Relaxed structures from a DFT study of TiNBr2 adsorbed on N/Ti-terminated TiN(100)

They can include metastable forms and reference structures, such as a clean host or a free molecule. Learned potentials proposed many of the starting structures, and made any amorphous part.

A slab (Br2N49Ti49), relaxed in rev-vdW-DF2 with the first 48 atoms held:
100
Lattice="10.7848 0 0 -4.148 9.9552 0 0 0 22.5" pbc="T T F"
N 0.01 0 6
Ti 2.084 0.415 6
N 4.158 0.83 6
Ti 6.232 1.244 6
N 8.306 1.659 6
Ti -0.405 2.074 6
N 1.669 2.489 6
Ti 3.743 2.904 6
N 5.817 3.318 6
Ti 7.891 3.733 6
N -0.82 4.148 6
Ti 1.254 4.563 6
N 3.328 4.978 6
Ti 5.402 5.392 6
N 7.476 5.807 6
Ti -1.234 6.222 6
N 0.84 6.637 6
Ti 2.914 7.052 6
N 4.988 7.466 6
Ti 7.062 7.881 6
N -1.649 8.296 6
Ti 0.425 8.711 6
N 2.499 9.126 6
Ti 4.573 9.54 6
Ti 0.01 0 8.115
N 2.084 0.415 8.115
Ti 4.158 0.83 8.115
N 6.232 1.244 8.115
Ti 8.306 1.659 8.115
N -0.405 2.074 8.115
Ti 1.669 2.489 8.115
N 3.743 2.904 8.115
Ti 5.817 3.318 8.115
N 7.891 3.733 8.115
Ti -0.82 4.148 8.115
N 1.254 4.563 8.115
Ti 3.328 4.978 8.115
N 5.402 5.392 8.115
Ti 7.476 5.807 8.115
N -1.234 6.222 8.115
Ti 0.84 6.637 8.115
N 2.914 7.052 8.115
Ti 4.988 7.466 8.115
N 7.062 7.881 8.115
Ti -1.649 8.296 8.115
N 0.425 8.711 8.115
Ti 2.499 9.126 8.115
N 4.573 9.54 8.115
Ti 2.087 0.398 10.227
N 4.158 0.832 10.238
Ti 6.231 1.24 10.213
N 8.305 1.663 10.242
Ti -0.407 2.101 10.225
N 1.668 2.487 10.238
Ti 3.735 2.901 10.21
N 5.819 3.318 10.241
Ti 7.908 3.768 10.227
Ti 1.223 4.563 10.217
N 3.33 4.976 10.238
Ti 5.436 5.403 10.21
N 0.829 6.635 10.248
Ti 2.907 7.052 10.218
N 4.992 7.467 10.241
Ti 7.089 7.85 10.227
Ti 0.408 8.708 10.22
N 2.498 9.125 10.236
Ti 4.577 9.532 10.208
N -4.138 9.953 10.243
N -0.823 4.155 10.255
N 7.478 5.807 10.277
Ti -1.258 6.216 10.344
N -1.65 8.291 10.257
Ti 10.777 0.013 12.228
Ti 4.171 0.841 12.232
Ti 8.292 1.643 12.229
Ti 1.686 2.482 12.23
Ti 5.809 3.298 12.229
Ti 3.331 4.963 12.221
Ti 0.915 6.655 12.24
Ti 4.969 7.482 12.231
Ti 2.502 9.14 12.226
N 7.876 3.693 12.327
Ti -0.788 4.071 12.333
N 1.275 4.566 12.337
N 5.365 5.383 12.348
N 7.035 7.912 12.326
Ti -1.648 8.383 12.332
N 0.446 8.721 12.341
N 2.08 0.439 12.357
N 6.233 1.245 12.377
N -0.404 2.051 12.355
N 3.744 2.905 12.376
N 2.916 7.053 12.383
N 4.571 9.541 12.373
Ti 7.374 5.788 12.532
N -1.223 6.227 12.521
N 7.585 5.826 14.406
Ti -1.518 6.163 14.495
Br -0.466 3.989 15.122
Br -1.384 8.574 15.127

A slab (Br2N49Ti49), relaxed in rev-vdW-DF2 with the first 48 atoms held:
100
Lattice="10.7848 0 0 -4.148 9.9552 0 0 0 22.5" pbc="T T F"
N 0.01 0 6
Ti 2.084 0.415 6
N 4.158 0.83 6
Ti 6.232 1.244 6
N 8.306 1.659 6
Ti -0.405 2.074 6
N 1.669 2.489 6
Ti 3.743 2.904 6
N 5.817 3.318 6
Ti 7.891 3.733 6
N -0.82 4.148 6
Ti 1.254 4.563 6
N 3.328 4.978 6
Ti 5.402 5.392 6
N 7.476 5.807 6
Ti -1.234 6.222 6
N 0.84 6.637 6
Ti 2.914 7.052 6
N 4.988 7.466 6
Ti 7.062 7.881 6
N -1.649 8.296 6
Ti 0.425 8.711 6
N 2.499 9.126 6
Ti 4.573 9.54 6
Ti 0.01 0 8.115
N 2.084 0.415 8.115
Ti 4.158 0.83 8.115
N 6.232 1.244 8.115
Ti 8.306 1.659 8.115
N -0.405 2.074 8.115
Ti 1.669 2.489 8.115
N 3.743 2.904 8.115
Ti 5.817 3.318 8.115
N 7.891 3.733 8.115
Ti -0.82 4.148 8.115
N 1.254 4.563 8.115
Ti 3.328 4.978 8.115
N 5.402 5.392 8.115
Ti 7.476 5.807 8.115
N -1.234 6.222 8.115
Ti 0.84 6.637 8.115
N 2.914 7.052 8.115
Ti 4.988 7.466 8.115
N 7.062 7.881 8.115
Ti -1.649 8.296 8.115
N 0.425 8.711 8.115
Ti 2.499 9.126 8.115
N 4.573 9.54 8.115
Ti 2.068 0.412 10.226
N 4.157 0.828 10.238
Ti 6.244 1.216 10.217
N 8.308 1.649 10.248
Ti -0.401 2.058 10.22
N 1.671 2.489 10.238
Ti 3.743 2.894 10.21
N 5.815 3.32 10.238
Ti 7.895 3.728 10.217
N -0.82 4.147 10.235
Ti 1.25 4.559 10.214
N 3.327 4.979 10.241
Ti 5.4 5.428 10.21
N 7.476 5.811 10.241
Ti -1.243 6.222 10.208
N 0.844 6.637 10.242
Ti 2.94 7.081 10.226
Ti 7.022 7.894 10.227
N -1.652 8.295 10.243
Ti 0.451 8.72 10.225
N 4.987 7.468 10.277
N 2.507 9.125 10.255
Ti 4.576 9.515 10.347
N -4.142 9.952 10.257
Ti 4.145 0.842 12.23
Ti 8.294 1.737 12.239
Ti 1.675 2.505 12.232
Ti 5.803 3.316 12.221
Ti -0.808 4.156 12.226
Ti 3.313 4.963 12.229
Ti 7.498 5.795 12.231
Ti 0.83 6.617 12.229
Ti -1.63 8.285 12.228
Ti 0.091 0.035 12.332
N 6.227 1.265 12.337
N -0.404 2.097 12.341
N 5.408 5.354 12.348
N 2.883 7.022 12.327
N 7.1 7.868 12.325
Ti 2.414 9.125 12.333
N 2.108 0.42 12.357
N 3.744 2.905 12.376
N 7.892 3.736 12.383
N 1.254 4.563 12.377
N -1.233 6.221 12.374
N 0.403 8.703 12.354
Ti 5.01 7.364 12.531
N 4.573 9.552 12.52
N 4.965 7.574 14.404
Ti 4.629 9.255 14.493
Br 0.168 0.345 15.127
Br 2.216 9.39 15.121
